Relaxed surfaces of Cs3BiSe3 (P213)

Miller indices refer to the conventional cell with roughly a = 10.5 Å. A slab's termination, or an adsorbate's site, needn't be the most stable one. Unless it was free, the lattice is the bulk crystal's, which may come from another functional.

A (100) slab (4 Bi, 12 Cs and 12 Se atoms), relaxed in r2SCAN+rVV10:
28
Lattice="10.5383 0 0 0 10.5383 0 0 0 26.027" pbc="T T F"
Cs 1.996 6.817 8.088
Se 9.251 5.288 8.206
Cs 8.375 8.739 8.284
Se 5.107 8.16 9.366
Cs 6.031 4.473 9.804
Bi 4.818 0.184 10.066
Se 7.332 1.042 10.19
Se 2.08 4.188 10.385
Bi 10.129 5.163 10.658
Se 0.041 7.789 11.125
Cs 0.544 0.947 11.399
Cs 3.327 7.125 12.325
Cs 7.269 8.575 12.361
Se 4.102 0.022 12.638
Se 6.436 5.291 13.389
Cs 7.212 1.856 13.702
Cs 3.269 3.306 13.666
Cs 9.994 6.216 14.628
Se 10.498 2.52 14.902
Bi 0.41 10.432 15.369
Se 8.458 9.457 15.642
Se 3.207 6.311 15.837
Bi 5.72 5.453 15.961
Cs 4.508 9.742 16.222
Se 5.432 2.891 16.661
Cs 2.164 3.47 17.743
Se 1.287 0.019 17.821
Cs 8.543 1.548 17.939

A (110) slab (8 Bi, 24 Cs and 24 Se atoms), relaxed in r2SCAN+rVV10 with the first 24 atoms held:
56
Lattice="10.5383 0 0 0 14.9034 0 0 0 30.6907" pbc="T T F"
Cs 3.415 11.178 12.379
Cs 8.563 3.726 12.55
Se 5.296 5.095 12.744
Bi 4.93 0.479 13.482
Cs 1.854 4.83 13.482
Cs 9.827 8.457 13.482
Cs 7.245 12.11 13.482
Bi 5.608 7.452 13.961
Se 7.458 0.828 14.273
Se 3.08 8.242 14.31
Cs 0.711 0 14.488
Se 4.125 13.374 15.049
Se 9.394 5.255 15.642
Cs 5.98 3.726 16.203
Se 2.189 2.898 16.418
Se 8.349 10.387 16.381
Bi 0.339 11.178 16.729
Bi 10.2 3.247 17.208
Cs 1.976 6.52 17.208
Cs 4.558 10.172 17.208
Cs 7.123 13.8 17.208
Se 0.027 13.534 17.947
Cs 3.294 0 18.14
Cs 8.684 7.452 18.312
Se 9.236 12.216 8.358
Se 8.142 3.168 9.044
Cs 5.886 11.323 9.04
Se 2.38 10.491 9.051
Bi 0.157 3.822 9.277
Cs 1.76 13.922 9.3
Cs 7.416 6.597 9.48
Bi 10.399 10.511 9.958
Cs 4.684 2.688 10.149
Cs 3.246 7.466 10.624
Se 0.026 6.111 10.658
Cs 8.663 14.871 10.706
Se 1.126 2.139 11.128
Se 5.141 14.178 11.101
Se 6.402 8.973 11.898
Se 0.038 12.01 12.215
Se 5.307 6.619 18.476
Se 1.133 9.657 18.793
Se 6.396 1.586 19.563
Se 10.41 4.451 19.589
Cs 3.394 3.759 19.985
Se 5.295 12.518 20.033
Cs 8.516 11.163 20.067
Cs 9.953 1.038 20.541
Bi 5.13 8.119 20.732
Cs 2.147 12.032 21.211
Cs 7.029 4.708 21.391
Bi 5.426 14.807 21.414
Se 2.873 0.557 21.647
Se 7.649 8.138 21.64
Cs 0.617 7.306 21.65
Se 3.966 6.413 22.332

A (111) slab (8 Bi, 24 Cs and 24 Se atoms), relaxed in r2SCAN+rVV10 with the first 21 atoms held:
56
Lattice="14.9034 0 0 7.4517 12.9068 0 0 0 27.0985" pbc="T T F"
Cs 10.246 1.613 11.302
Cs 3.726 3.227 11.302
Cs 8.384 8.066 11.302
Se 6.624 1.331 12.071
Se 10.439 5.071 12.071
Se 5.292 6.505 12.071
Cs 13.898 3.722 12.793
Cs 14.903 8.605 12.824
Cs 19.635 10.175 12.793
Cs 11.178 11.917 12.793
Se 11.968 0.842 14.306
Se 2.197 2.122 14.306
Cs 17.525 5.816 14.274
Cs 11.178 7.728 14.274
Se 8.191 9.943 14.306
Cs 16.007 12.269 14.274
Cs 7.452 4.302 14.436
Se 14.113 6.339 15.658
Se 17.26 9.053 15.658
Se 13.337 10.421 15.658
Cs 0 0 16.077
Cs 16.088 3.385 8.139
Cs 9.791 10.188 8.139
Cs 18.831 12.24 8.139
Se 8.206 1.004 8.25
Se 4.219 5.298 8.25
Se 9.931 6.604 8.25
Cs 14.903 8.605 8.771
Cs 7.452 4.302 9.468
Se 2.367 0.378 9.752
Se 13.392 1.861 9.752
Se 6.596 10.667 9.752
Bi 11.749 6.284 10.051
Bi 18.49 7.033 10.051
Bi 14.471 12.496 10.051
Bi 0 0 10.892
Se 16.136 5.932 10.9
Se 11.973 8.874 10.9
Se 16.602 11.008 10.9
Bi 4.275 1.898 15.91
Bi 11.122 2.754 15.91
Bi 6.957 8.255 15.91
Bi 14.903 8.605 16.796
Se 8.809 1.79 16.92
Se 4.597 4.383 16.92
Se 8.949 6.734 16.92
Cs 15.98 3.608 17.482
Cs 10.038 10.17 17.482
Cs 18.692 12.035 17.482
Se 3.181 0.75 18.054
Se 12.663 2.38 18.054
Se 6.511 9.777 18.054
Cs 11.934 5.768 18.328
Cs 18.844 7.451 18.328
Cs 13.932 12.594 18.328
Cs 7.452 4.302 18.855

A (210) slab (12 Bi, 36 Cs and 36 Se atoms), relaxed in r2SCAN+rVV10 with the first 32 atoms held:
84
Lattice="10.5383 0 0 0 23.5644 0 0 0 30.2157" pbc="T T F"
Cs 3.294 12.666 12.457
Bi 10.2 16.041 12.6
Bi 4.93 5.167 12.903
Cs 8.563 8.542 13.045
Cs 1.976 19.146 13.635
Cs 0.711 4.395 13.706
Se 5.296 9.78 13.662
Se 4.125 2.767 13.754
Se 7.458 5.248 13.763
Se 8.349 23.077 14.073
Se 6.413 13.752 14.153
Cs 1.854 9.295 14.279
Bi 0.339 0.151 14.653
Cs 4.558 22.61 14.79
Se 5.243 18.896 14.995
Cs 8.684 19.681 14.977
Cs 3.415 15.666 15.239
Se 10.512 16.451 15.221
Cs 9.827 12.736 15.426
Bi 5.608 11.631 15.562
Cs 7.123 2.487 15.937
Se 3.08 12.27 16.143
Se 1.144 21.595 16.063
Se 2.189 6.534 16.453
Cs 5.98 7.387 16.51
Se 9.394 9.015 16.462
Se 0.027 2.002 16.554
Cs 7.245 16.201 16.581
Cs 3.294 3.24 17.17
Bi 10.2 6.615 17.313
Bi 4.93 19.306 17.616
Cs 8.563 22.681 17.758
Bi 5.958 15.852 8.031
Cs 8.43 19.2 8.415
Cs 1.912 4.79 8.945
Se 5.158 18.428 8.889
Se 8.343 15.579 9.064
Cs 0.895 13.831 9.173
Se 4.508 14.184 9.375
Se 8.167 9.043 9.487
Cs 1.764 18.438 9.455
Se 6.752 22.25 9.629
Bi 0.157 9.632 9.879
Se 5.181 4.73 10.281
Cs 8.66 5.487 10.27
Cs 4.735 8.346 10.434
Cs 3.485 1.312 10.561
Se 0.153 2.481 10.715
Cs 7.285 12.366 10.858
Cs 10.137 22.559 10.944
Bi 5.525 20.409 10.959
Se 1.149 7.5 11.146
Se 3.075 21.361 11.137
Cs 7.346 1.964 11.646
Se 9.456 18.497 11.748
Se 0.041 11.46 11.847
Se 2.172 15.952 11.787
Cs 6.093 16.596 11.968
Cs 0.824 18.751 18.248
Se 5.31 0.323 18.368
Se 7.442 19.395 18.428
Se 4.186 16.85 18.467
Cs 2.077 9.818 18.57
Se 6.418 4.282 19.07
Se 8.344 13.986 19.079
Cs 4.868 12.788 19.272
Bi 0.255 14.937 19.257
Cs 2.016 22.981 19.358
Se 5.422 9.301 19.501
Cs 8.754 10.47 19.655
Cs 10.004 3.436 19.782
Cs 3.39 6.296 19.946
Se 10.451 7.052 19.935
Bi 5.426 2.15 20.336
Se 1.482 13.097 20.586
Se 2.898 2.74 20.729
Cs 7.033 16.909 20.761
Se 9.777 21.163 20.841
Cs 6.164 21.516 21.043
Se 3.074 19.768 21.151
Cs 7.181 6.992 21.27
Se 10.427 16.918 21.327
Cs 3.16 16.147 21.801
Bi 0.688 19.494 22.185
